Relaxed structures from a DFT study of interstitial H in amorphous InGaZnO4 of low density (4.75 g/cm³)

They can include metastable forms and reference structures, such as a clean host or a free molecule. Learned potentials proposed many of the starting structures, and made any amorphous part.

A periodic cell (Ga24HIn24O96Zn24, charge +1), relaxed in r2SCAN:
169
Lattice="13.8357 0 0 0 13.8357 0 0 0 13.8357" pbc="T T T"
O 8.54 8.567 0.139
O 7.053 5.384 0.3
O 13.324 10.23 0.261
O 5.301 11.448 0.251
In 2.912 7.32 0.379
O 11.798 7.925 0.625
Zn 1.414 10.586 0.569
O 10.244 11.246 0.611
O 3.033 9.494 0.656
O 0.866 7.357 0.812
Zn 8.796 4.491 0.914
O 9.741 6.104 1.144
Ga 8.727 10.22 1.097
Zn 7.93 7.11 1.263
In 11.594 9.897 1.393
O 8.756 2.733 1.547
Zn 5.708 5.31 1.67
Zn 8.065 13.37 1.663
O 13.225 5.409 1.81
O 4.138 6.598 1.817
Zn 11.414 6.522 2.017
O 7.627 11.387 1.974
Ga 5.808 11.761 1.98
H 13.107 4.533 2.198
O 6.108 13.567 2.179
O 9.773 9.368 2.485
Zn 0.775 6.761 2.64
O 1.295 10.857 2.552
O 6.907 6.532 2.686
O 4.675 4.28 3.01
O 8.812 0.394 3.248
Ga 8.463 2.242 3.245
O 4.634 11.203 3.234
O 12.17 10.573 3.285
Ga 3.839 5.871 3.487
Ga 2.847 10.985 3.519
O 6.662 2.287 3.572
Ga 0.022 10.03 3.581
Ga 5.969 0.587 3.759
O 0.152 8.195 3.787
O 11.25 6.648 3.892
O 2.093 6.176 4.019
In 10.362 10.168 4.32
O 4.417 1.325 4.369
Ga 5.097 3.13 4.4
Ga 6.583 6.981 4.398
O 3.108 9.353 4.377
O 9.213 3.119 4.736
O 6.504 8.777 4.652
Zn 9.656 7 4.771
Zn 4.912 9.828 4.804
O 2.397 12.297 4.789
Ga 8.623 13.323 4.834
O 4.897 6.401 4.934
Zn 12.673 7.19 4.959
O 8.873 11.523 4.962
O 8.062 6.09 5.196
O 6.825 13.595 5.243
Zn 3.29 0.101 5.297
O 0.406 10.212 5.436
In 1.737 8.295 5.461
O 9.329 8.777 5.542
O 1.723 1.31 5.556
O 12.519 2.247 5.635
O 3.622 3.773 5.596
O 6.316 3.862 5.745
Ga 8.09 4.301 5.651
O 13.385 13.127 5.667
O 10.001 0.235 5.821
Zn 10.507 2.136 5.831
Zn 1.867 5.367 5.773
In 7.617 10.036 5.836
Ga 0.996 11.929 5.884
Ga 0.004 1.05 6.055
O 0.383 6.766 6.165
O 11.3 10.758 6.184
O 5.801 10.969 6.172
In 11.422 12.741 6.372
Ga 2.488 2.66 6.519
O 11.757 8.066 6.531
Zn 13.039 3.843 6.569
In 4.981 5.148 6.743
Ga 5.933 12.718 6.674
Zn 12.809 9.75 6.782
O 1.102 3.921 6.917
O 4.332 13.529 6.939
O 11.744 5.13 6.998
O 3.032 5.827 7.35
O 2.582 8.868 7.29
O 8.697 4.274 7.429
In 10.028 8.774 7.61
O 1.176 11.776 7.679
O 10.628 2.512 7.803
In 12.848 6.84 7.849
O 5.642 6.932 7.755
O 7.994 9.665 7.92
O 0.008 1.157 7.96
O 3.049 1.944 8.092
Ga 10.485 4.329 8.104
O 7.066 12.788 8.151
Zn 12.001 1.442 8.266
O 8.983 7.125 8.341
In 3.741 7.587 8.37
O 13.554 9.053 8.432
O 11.765 13.328 8.356
O 5.358 3.893 8.515
Zn 1.496 9.979 8.455
In 1.758 5.017 8.847
In 7.37 3.624 8.859
In 7.076 7.905 8.857
In 0.23 13.148 8.933
In 3.608 13.737 8.856
O 10.848 10.124 9.066
Zn 7.892 11.158 9.096
O 13.67 5.479 9.207
Ga 4.036 2.894 9.311
O 3.827 11.616 9.293
O 11.649 7.479 9.538
Ga 7.704 13.741 9.582
O 7.475 1.728 9.723
O 10.728 4.815 9.841
Ga 12.308 9.216 9.843
O 2.53 6.742 9.915
O 4.989 8.554 9.894
In 11.081 12.056 9.864
O 9.045 12.543 10.018
Ga 4.912 10.425 10.1
O 13.22 11.703 10.136
O 1.943 13.448 10.077
O 4.606 1.384 10.199
O 2.856 3.942 10.226
O 7.763 4.97 10.34
In 9.346 6.423 10.268
O 1.824 9.659 10.357
O 6.658 10.721 10.515
In 12.417 5.973 10.817
O 7.758 7.812 10.847
In 2.355 11.615 11.028
Ga 1.788 7.969 11.077
Ga 6.159 1.508 11.159
O 6.656 13.577 11.191
Zn 3.311 5.187 11.625
Ga 5.031 7.624 11.607
O 12.39 9.49 11.628
O 5.164 5.811 11.69
O 4.247 10.956 11.816
O 0.243 7.196 11.856
O 11.359 12.546 11.898
O 10.523 6.446 11.988
In 6.965 4.671 12.21
O 3.267 7.971 12.232
Zn 7.638 9.135 12.225
In 13.102 11.378 12.257
In 6.323 11.904 12.307
O 6.555 2.607 12.508
O 12.619 4.702 12.501
Zn 10.706 4.502 12.558
O 1.268 11.699 12.768
O 9.062 3.737 12.85
O 5.747 8.776 12.856
O 8.083 10.97 12.893
In 9.595 12.429 12.868
O 2.344 5.393 13.242
Zn 13.201 8.44 13.155
Ga 4.394 9.952 13.409
Zn 8.3 2.028 13.548
In 0.328 5.605 13.531
Zn 10.138 7.468 13.528
O 8.495 0.112 13.712

A periodic cell (Ga24HIn24O96Zn24, charge +1), relaxed in HSE06:
169
Lattice="13.8357 0 0 0 13.8357 0 0 0 13.8357" pbc="T T T"
O 8.536 8.565 0.154
O 13.311 10.24 0.248
O 5.312 11.451 0.22
O 7.059 5.356 0.299
In 2.891 7.307 0.377
O 11.792 7.932 0.632
O 3.007 9.483 0.596
Zn 1.403 10.619 0.566
O 10.228 11.208 0.631
O 0.864 7.314 0.826
Zn 8.815 4.475 0.898
Ga 8.733 10.181 1.149
O 9.738 6.098 1.159
Zn 7.93 7.079 1.257
In 11.6 9.889 1.398
O 8.784 2.728 1.56
Zn 5.692 5.314 1.661
Zn 8.072 13.354 1.679
O 13.207 5.378 1.802
O 4.1 6.572 1.809
Zn 11.418 6.5 2.025
O 7.61 11.365 1.952
Ga 5.798 11.76 1.955
H 13.096 4.502 2.182
O 6.114 13.554 2.184
O 9.786 9.364 2.52
O 1.3 10.86 2.555
O 6.861 6.564 2.669
Zn 0.78 6.733 2.656
O 4.68 4.262 3.008
O 4.62 11.179 3.192
O 8.812 0.389 3.262
Ga 8.475 2.239 3.252
O 12.176 10.548 3.278
Ga 3.826 5.838 3.483
Ga 2.842 10.999 3.532
O 6.676 2.284 3.577
Ga 0.031 10.028 3.579
Ga 5.981 0.59 3.752
O 0.178 8.198 3.798
O 11.262 6.657 3.902
O 2.082 6.106 4.004
In 10.372 10.192 4.333
O 4.43 1.321 4.357
Ga 5.104 3.125 4.402
Ga 6.571 6.968 4.392
O 3.099 9.377 4.404
O 9.216 3.122 4.74
O 6.505 8.759 4.683
Zn 9.659 7.021 4.764
Zn 4.926 9.833 4.78
O 2.385 12.314 4.787
Ga 8.625 13.323 4.848
O 4.892 6.379 4.925
Zn 12.674 7.228 4.971
O 8.865 11.521 4.954
O 8.069 6.083 5.16
O 6.828 13.604 5.242
Zn 3.281 0.124 5.297
O 0.4 10.231 5.433
In 1.723 8.355 5.498
O 1.722 1.331 5.575
O 12.534 2.269 5.613
O 3.648 3.758 5.614
O 9.349 8.796 5.556
O 6.325 3.873 5.74
Ga 8.098 4.305 5.655
O 13.385 13.152 5.666
O 10.009 0.235 5.822
Zn 10.527 2.14 5.819
Zn 1.863 5.394 5.788
In 7.622 10.033 5.83
Ga 0.986 11.947 5.882
Ga 0.003 1.071 6.06
O 5.82 10.985 6.142
O 0.402 6.812 6.181
O 11.322 10.799 6.158
In 11.437 12.767 6.378
Ga 2.488 2.68 6.533
Zn 13.04 3.854 6.568
O 11.765 8.087 6.558
In 4.987 5.141 6.742
Ga 5.923 12.729 6.662
Zn 12.801 9.779 6.806
O 1.107 3.94 6.927
O 4.318 13.521 6.944
O 11.758 5.153 7.017
O 2.601 8.886 7.307
O 8.699 4.279 7.438
O 3.049 5.816 7.357
In 10.024 8.766 7.62
O 1.141 11.783 7.675
O 10.665 2.542 7.786
O 5.647 6.924 7.77
In 12.866 6.855 7.855
O 7.987 9.653 7.909
O 13.817 1.152 7.963
O 3.057 1.951 8.098
Ga 10.494 4.347 8.105
O 7.036 12.81 8.143
Zn 11.973 1.421 8.315
O 8.989 7.137 8.369
In 3.748 7.582 8.356
O 13.566 9.072 8.44
O 11.745 13.322 8.362
O 5.378 3.883 8.51
Zn 1.514 9.995 8.481
In 7.38 3.629 8.867
In 1.767 5.038 8.86
In 7.078 7.909 8.855
In 0.238 13.163 8.938
In 3.61 13.741 8.858
O 10.869 10.125 9.044
Zn 7.856 11.17 9.062
O 13.68 5.487 9.204
Ga 4.048 2.897 9.307
O 3.798 11.62 9.305
O 11.681 7.479 9.543
Ga 7.71 13.749 9.564
O 7.478 1.732 9.714
O 10.725 4.822 9.848
Ga 12.314 9.216 9.837
O 2.487 6.793 9.858
O 4.968 8.543 9.898
In 11.072 12.05 9.865
O 9.049 12.544 9.934
Ga 4.873 10.412 10.097
O 1.949 13.455 10.071
O 4.616 1.385 10.194
O 2.882 3.966 10.217
O 13.204 11.762 10.15
In 9.329 6.414 10.283
O 7.772 4.946 10.366
O 1.81 9.684 10.397
O 6.616 10.733 10.472
In 12.429 5.975 10.807
O 7.753 7.814 10.835
Ga 1.781 7.973 11.072
In 2.348 11.641 11.051
Ga 6.169 1.497 11.153
O 6.683 13.576 11.188
Ga 5.013 7.602 11.601
O 12.402 9.517 11.611
Zn 3.332 5.12 11.693
O 5.171 5.789 11.709
O 4.231 10.955 11.812
O 0.24 7.201 11.866
O 11.327 12.517 11.903
O 10.517 6.439 11.981
In 6.964 4.641 12.221
O 3.251 7.893 12.225
Zn 7.631 9.118 12.243
In 13.095 11.397 12.252
In 6.326 11.889 12.267
O 6.56 2.59 12.505
Zn 10.715 4.471 12.484
O 12.634 4.7 12.471
O 9.08 3.712 12.849
O 5.725 8.769 12.835
O 8.083 10.974 12.832
O 1.245 11.746 12.771
In 9.596 12.401 12.909
Zn 13.177 8.452 13.139
O 2.323 5.35 13.268
Ga 4.396 9.956 13.402
In 0.32 5.591 13.532
Zn 10.141 7.444 13.54
Zn 8.33 2.009 13.562
O 8.539 0.099 13.738

A periodic cell (Ga24HIn24O96Zn24, charge +1), relaxed in r2SCAN:
169
Lattice="13.8357 0 0 0 13.8357 0 0 0 13.8357" pbc="T T T"
O 8.582 8.598 0.128
O 13.287 10.206 0.243
O 5.296 11.452 0.236
O 6.981 5.257 0.267
In 2.921 7.329 0.384
O 11.783 7.877 0.596
Zn 1.377 10.568 0.56
O 3.014 9.507 0.653
O 10.239 11.283 0.665
O 0.875 7.336 0.821
Zn 8.689 4.603 0.924
Ga 8.661 10.3 0.974
O 9.754 6.147 1.25
In 11.529 9.827 1.331
O 8.802 2.81 1.556
Zn 5.787 5.544 1.658
Zn 8.036 13.402 1.651
O 13.254 5.37 1.821
O 4.162 6.698 1.859
Zn 8.484 7.569 1.905
Zn 11.497 6.45 2.009
O 7.605 11.416 1.958
Ga 5.782 11.781 1.97
H 13.146 4.489 2.199
O 6.083 13.585 2.172
O 9.611 9.252 2.447
O 1.248 10.844 2.544
Zn 0.813 6.741 2.642
O 7.035 6.703 2.693
O 4.769 4.362 3.008
O 8.805 0.404 3.23
Ga 8.475 2.262 3.225
O 12.089 10.433 3.237
O 4.605 11.203 3.211
Ga 3.865 5.893 3.498
Ga 2.816 10.976 3.497
O 6.676 2.294 3.572
Ga 13.813 9.994 3.557
Ga 5.968 0.604 3.757
O 0.161 8.168 3.781
O 11.249 6.687 3.882
O 2.115 6.177 4.025
In 10.302 10.093 4.295
O 4.414 1.348 4.356
Ga 5.109 3.157 4.37
Ga 6.605 6.993 4.43
O 3.094 9.357 4.368
O 9.217 3.109 4.74
O 6.491 8.788 4.688
Zn 4.899 9.84 4.791
O 2.381 12.298 4.763
Ga 8.619 13.306 4.802
Zn 9.696 6.932 4.865
O 8.853 11.495 4.917
O 4.919 6.417 4.952
Zn 12.685 7.171 4.955
O 8.068 6.063 5.223
O 6.824 13.587 5.226
Zn 3.286 0.102 5.265
O 0.371 10.205 5.404
O 1.719 1.308 5.535
In 1.732 8.289 5.451
O 12.514 2.236 5.616
O 3.613 3.784 5.575
O 9.297 8.741 5.556
O 13.373 13.118 5.637
Ga 8.083 4.268 5.659
O 9.995 0.208 5.799
Zn 10.504 2.109 5.818
O 6.308 3.843 5.757
Zn 1.875 5.354 5.769
In 7.599 10.045 5.863
Ga 0.981 11.916 5.854
Ga 0.001 1.039 6.032
O 11.283 10.731 6.13
O 0.382 6.754 6.163
O 5.78 10.977 6.169
In 11.415 12.711 6.344
Ga 2.49 2.655 6.5
O 11.731 8.034 6.524
Zn 13.037 3.827 6.555
In 4.978 5.138 6.746
Ga 5.924 12.725 6.661
Zn 12.781 9.729 6.759
O 1.097 3.911 6.906
O 4.323 13.537 6.917
O 11.732 5.111 6.98
O 2.576 8.857 7.279
O 8.693 4.25 7.433
O 3.028 5.816 7.352
In 10.013 8.746 7.623
O 1.162 11.759 7.649
O 10.626 2.487 7.79
In 12.839 6.817 7.841
O 5.635 6.917 7.765
O 0.003 1.137 7.937
O 7.987 9.648 7.932
O 3.04 1.941 8.079
Ga 10.482 4.303 8.094
O 7.065 12.769 8.134
Zn 11.997 1.415 8.245
O 11.76 13.3 8.328
O 8.971 7.101 8.351
In 3.733 7.578 8.366
O 13.543 9.042 8.403
Zn 1.485 9.969 8.436
O 5.343 3.881 8.515
In 7.355 3.602 8.849
In 1.75 5.003 8.841
In 3.599 13.73 8.836
In 7.066 7.885 8.868
In 0.223 13.13 8.908
O 10.852 10.117 9.038
Zn 7.888 11.143 9.102
O 13.66 5.458 9.201
Ga 4.023 2.88 9.31
O 3.82 11.611 9.275
O 11.651 7.466 9.528
Ga 7.706 13.726 9.559
O 7.469 1.706 9.698
O 10.728 4.799 9.827
Ga 12.306 9.204 9.82
O 2.516 6.736 9.912
O 4.974 8.558 9.883
In 11.075 12.044 9.851
O 9.046 12.531 10.001
Ga 4.906 10.427 10.089
O 13.21 11.697 10.124
O 1.932 13.436 10.056
O 4.603 1.365 10.184
O 2.841 3.929 10.225
O 7.741 4.943 10.332
In 9.325 6.378 10.278
O 1.802 9.655 10.342
O 6.653 10.708 10.517
In 12.404 5.951 10.809
O 7.758 7.795 10.849
In 2.341 11.61 11.015
Ga 6.161 1.48 11.144
Ga 1.779 7.967 11.07
O 6.662 13.551 11.17
Zn 3.306 5.184 11.612
O 5.144 5.824 11.641
Ga 5.011 7.633 11.597
O 12.375 9.487 11.603
O 4.231 10.964 11.802
O 0.237 7.187 11.851
O 11.354 12.534 11.89
O 10.525 6.412 11.983
In 6.918 4.649 12.192
O 3.251 7.988 12.232
In 13.095 11.368 12.242
Zn 7.629 9.072 12.267
In 6.321 11.889 12.294
O 6.571 2.573 12.484
O 12.636 4.691 12.504
Zn 10.735 4.465 12.586
O 5.725 8.798 12.835
O 1.254 11.684 12.761
O 9.074 3.773 12.864
O 8.098 10.988 12.905
In 9.61 12.477 12.889
Zn 13.163 8.425 13.116
O 2.366 5.4 13.245
Ga 4.369 9.964 13.398
In 0.348 5.603 13.518
Zn 10.075 7.394 13.521
Zn 8.319 2.086 13.576
O 8.514 0.155 13.719

A periodic cell (Ga24HIn24O96Zn24, charge +1), relaxed in HSE06:
169
Lattice="13.8357 0 0 0 13.8357 0 0 0 13.8357" pbc="T T T"
O 8.584 8.602 0.122
O 13.275 10.22 0.221
O 5.306 11.453 0.215
O 6.982 5.232 0.27
In 2.907 7.319 0.385
O 11.778 7.891 0.597
O 2.993 9.499 0.602
Zn 1.368 10.6 0.555
O 10.239 11.275 0.678
O 0.881 7.297 0.835
Zn 8.699 4.594 0.917
Ga 8.664 10.293 0.978
O 9.751 6.15 1.253
In 11.534 9.83 1.327
O 8.819 2.809 1.573
Zn 5.782 5.544 1.657
Zn 8.038 13.394 1.665
O 13.238 5.349 1.815
O 4.14 6.681 1.852
Zn 8.471 7.565 1.888
O 7.592 11.408 1.938
Zn 11.491 6.443 2.019
Ga 5.774 11.784 1.954
H 13.131 4.467 2.185
O 6.082 13.578 2.18
O 9.607 9.261 2.45
O 1.248 10.844 2.546
Zn 0.814 6.715 2.658
O 7.016 6.721 2.691
O 4.765 4.349 3.007
O 8.801 0.405 3.243
Ga 8.48 2.264 3.234
O 12.09 10.405 3.229
O 4.591 11.18 3.173
Ga 3.861 5.873 3.495
Ga 2.809 10.986 3.506
O 6.683 2.295 3.576
Ga 13.816 9.991 3.555
Ga 5.977 0.612 3.756
O 0.179 8.17 3.79
O 11.258 6.681 3.895
O 2.115 6.139 4.023
O 4.423 1.346 4.35
In 10.296 10.113 4.284
Ga 5.109 3.156 4.373
Ga 6.602 6.981 4.43
O 3.084 9.378 4.39
O 9.215 3.111 4.748
O 6.489 8.77 4.719
Zn 4.909 9.844 4.769
O 2.37 12.311 4.759
Ga 8.619 13.308 4.812
O 4.923 6.395 4.947
Zn 9.703 6.944 4.877
O 8.841 11.495 4.908
Zn 12.687 7.196 4.965
O 8.077 6.055 5.207
O 6.828 13.599 5.23
Zn 3.277 0.121 5.268
O 0.366 10.218 5.399
In 1.72 8.328 5.471
O 1.717 1.324 5.558
O 12.53 2.251 5.592
O 3.627 3.775 5.591
O 9.312 8.761 5.559
O 13.374 13.133 5.636
Ga 8.086 4.268 5.67
O 10.006 0.203 5.793
Zn 10.524 2.11 5.803
O 6.312 3.853 5.753
Zn 1.881 5.371 5.785
In 7.601 10.042 5.855
Ga 0.973 11.927 5.852
Ga 13.833 1.051 6.035
O 11.296 10.759 6.09
O 5.799 10.995 6.14
O 0.396 6.787 6.175
In 11.427 12.723 6.338
Ga 2.488 2.671 6.517
O 11.73 8.041 6.546
Zn 13.039 3.83 6.556
In 4.984 5.131 6.748
Ga 5.919 12.735 6.654
Zn 12.766 9.745 6.765
O 1.103 3.926 6.921
O 4.313 13.529 6.924
O 11.746 5.124 6.997
O 2.586 8.864 7.287
O 8.692 4.246 7.448
O 3.047 5.804 7.363
In 10.006 8.742 7.624
O 1.138 11.762 7.645
O 10.661 2.51 7.771
In 12.853 6.825 7.844
O 5.638 6.911 7.78
O 13.809 1.125 7.939
O 7.976 9.638 7.92
O 3.049 1.945 8.086
Ga 10.489 4.313 8.094
O 7.037 12.782 8.137
Zn 11.963 1.381 8.288
O 11.736 13.284 8.322
O 8.981 7.109 8.371
In 3.739 7.578 8.352
O 13.545 9.06 8.402
O 5.364 3.869 8.512
Zn 1.492 9.973 8.452
In 3.607 13.733 8.841
In 7.364 3.602 8.866
In 1.762 5.026 8.858
In 7.072 7.881 8.862
In 0.234 13.138 8.907
O 10.862 10.114 9.016
Zn 7.856 11.149 9.08
O 13.672 5.467 9.199
Ga 4.035 2.882 9.308
O 3.817 11.62 9.294
O 11.68 7.46 9.532
Ga 7.709 13.727 9.553
O 7.471 1.703 9.697
O 10.726 4.801 9.829
Ga 12.305 9.2 9.808
In 11.067 12.035 9.846
O 2.48 6.787 9.859
O 4.958 8.551 9.889
O 9.049 12.527 9.939
O 1.94 13.435 10.046
Ga 4.884 10.416 10.1
O 13.194 11.752 10.13
O 4.611 1.365 10.183
O 2.866 3.948 10.22
In 9.315 6.367 10.286
O 7.75 4.923 10.358
O 1.789 9.679 10.372
O 6.631 10.712 10.505
In 12.413 5.946 10.798
O 7.762 7.796 10.83
In 2.342 11.63 11.03
Ga 6.168 1.468 11.144
Ga 1.772 7.973 11.064
O 6.683 13.548 11.177
Ga 4.987 7.612 11.591
O 12.379 9.516 11.579
Zn 3.329 5.114 11.683
O 5.147 5.805 11.66
O 4.22 10.963 11.805
O 0.235 7.193 11.859
O 11.329 12.516 11.886
O 10.525 6.405 11.974
In 6.917 4.625 12.206
O 3.234 7.922 12.228
In 13.092 11.387 12.229
Zn 7.616 9.056 12.271
In 6.331 11.878 12.277
O 6.572 2.562 12.48
Zn 10.745 4.445 12.541
O 12.653 4.691 12.481
O 5.704 8.788 12.816
O 1.236 11.726 12.755
O 9.091 3.755 12.869
O 8.107 10.996 12.893
In 9.621 12.47 12.921
Zn 13.136 8.44 13.091
O 2.35 5.362 13.275
Ga 4.373 9.967 13.395
In 0.345 5.596 13.519
Zn 10.081 7.38 13.525
Zn 8.347 2.077 13.591
O 8.549 0.15 13.741

A periodic cell (Ga24HIn24O96Zn24, charge -1), relaxed in r2SCAN:
169
Lattice="13.8357 0 0 0 13.8357 0 0 0 13.8357" pbc="T T T"
O 8.577 8.558 0.157
O 5.273 11.468 0.203
O 6.983 5.231 0.282
O 13.277 10.247 0.27
In 2.892 7.338 0.405
O 11.77 7.892 0.584
Zn 1.376 10.527 0.573
O 3.047 9.524 0.683
O 10.206 11.265 0.674
O 0.867 7.504 0.778
Zn 8.716 4.588 0.907
Ga 8.646 10.264 0.994
O 9.792 6.111 1.285
In 11.516 9.81 1.333
O 8.787 2.787 1.537
Zn 8.037 13.381 1.628
Zn 5.802 5.56 1.682
O 13.302 5.406 1.788
O 4.165 6.691 1.865
O 7.577 11.404 1.935
Ga 5.761 11.788 1.939
Zn 11.598 6.268 1.989
Zn 8.569 7.537 1.974
O 6.082 13.59 2.149
O 9.587 9.258 2.473
Zn 0.659 6.706 2.603
O 1.253 10.855 2.556
O 7.078 6.682 2.728
O 4.769 4.362 3.03
O 8.799 0.385 3.207
Ga 8.497 2.249 3.217
O 12.084 10.434 3.234
O 4.612 11.211 3.204
Ga 3.846 5.892 3.51
Ga 2.822 10.976 3.506
O 6.695 2.297 3.578
Ga 13.809 9.999 3.559
Ga 5.994 0.602 3.742
O 11.222 6.798 3.835
O 0.17 8.179 3.779
O 2.112 6.225 4.054
O 4.435 1.333 4.335
In 10.323 10.067 4.322
Ga 5.109 3.145 4.386
O 3.118 9.358 4.363
Ga 6.628 6.957 4.464
O 9.251 3.071 4.733
O 6.493 8.755 4.725
Zn 4.917 9.836 4.783
O 2.409 12.285 4.787
Ga 8.643 13.299 4.792
Zn 9.71 6.901 4.893
Zn 12.669 7.154 4.943
O 8.848 11.482 4.893
O 4.932 6.393 4.961
O 6.844 13.584 5.214
Zn 3.292 0.112 5.266
O 12.604 2.255 5.317
O 8.09 6.016 5.275
In 1.741 8.258 5.402
O 0.378 10.21 5.404
O 1.734 1.292 5.514
O 13.377 13.105 5.535
O 3.617 3.748 5.595
O 9.289 8.727 5.576
Zn 10.671 2.084 5.733
Ga 8.113 4.203 5.674
O 10.007 0.223 5.772
O 6.323 3.824 5.78
Zn 1.786 5.343 5.766
In 7.612 10.04 5.865
Ga 0.972 11.931 5.852
Ga 13.806 1.044 5.956
O 11.279 10.755 6.132
O 0.361 6.776 6.156
O 5.795 10.983 6.159
In 11.452 12.748 6.341
Ga 2.433 2.65 6.505
O 11.722 8.061 6.523
Zn 12.914 3.673 6.613
In 4.951 5.115 6.747
Ga 5.949 12.731 6.657
Zn 12.779 9.744 6.752
O 1.045 3.902 6.914
O 11.731 5.182 6.924
O 4.356 13.558 6.915
O 2.998 5.796 7.346
O 2.554 8.839 7.257
O 8.766 4.067 7.44
O 11.17 2.606 7.616
In 10.016 8.734 7.647
O 1.121 11.786 7.653
O 13.81 1.145 7.813
In 12.825 6.819 7.829
O 5.611 6.896 7.776
O 7.983 9.637 7.939
O 3.03 1.949 8.081
Ga 10.56 4.29 8.069
O 7.109 12.768 8.116
O 8.943 7.077 8.334
O 11.753 13.275 8.296
In 3.697 7.561 8.363
O 13.521 9.046 8.408
Zn 1.458 9.98 8.399
O 5.342 3.875 8.527
Zn 12.071 1.488 8.848
In 1.721 4.976 8.838
In 3.573 13.733 8.812
In 7.354 3.602 8.857
In 7.046 7.875 8.871
In 0.176 13.22 8.896
O 10.828 10.114 9.082
Zn 7.924 11.132 9.111
O 13.648 5.48 9.203
O 3.796 11.604 9.233
Ga 4.01 2.881 9.316
O 11.62 7.462 9.528
Ga 7.716 13.708 9.568
O 7.479 1.693 9.693
O 10.717 4.786 9.81
Ga 12.293 9.195 9.837
In 11.113 12.079 9.842
O 2.515 6.709 9.929
O 4.957 8.545 9.874
O 9.05 12.518 10.039
O 1.925 13.447 10.038
Ga 4.872 10.418 10.057
O 13.259 11.727 10.138
O 4.6 1.361 10.177
O 2.831 3.926 10.235
O 7.716 4.954 10.332
In 9.336 6.369 10.261
O 1.837 9.622 10.293
H 12.249 1.285 10.373
O 6.62 10.718 10.464
In 12.422 5.971 10.835
O 7.768 7.792 10.84
In 2.294 11.597 10.961
Ga 6.159 1.473 11.13
Ga 1.748 7.951 11.069
O 6.653 13.543 11.165
Zn 3.235 5.197 11.641
Ga 4.965 7.629 11.595
O 12.443 9.452 11.615
O 5.104 5.819 11.671
O 0.228 7.166 11.839
O 4.207 10.962 11.768
O 11.339 12.451 11.904
O 10.498 6.386 11.983
In 6.899 4.652 12.197
O 3.224 8.008 12.24
In 13.108 11.347 12.244
Zn 7.633 9.01 12.303
In 6.309 11.854 12.257
O 6.563 2.569 12.47
Zn 10.75 4.408 12.54
O 12.628 4.68 12.482
O 1.281 11.633 12.749
O 9.069 3.759 12.846
O 5.708 8.8 12.812
O 8.072 10.943 12.891
In 9.585 12.426 12.865
Zn 13.241 8.404 13.192
O 2.303 5.424 13.276
Ga 4.345 9.97 13.366
Zn 10.1 7.355 13.547
Zn 8.329 2.068 13.555
O 8.509 0.131 13.692
In 0.27 5.579 13.674
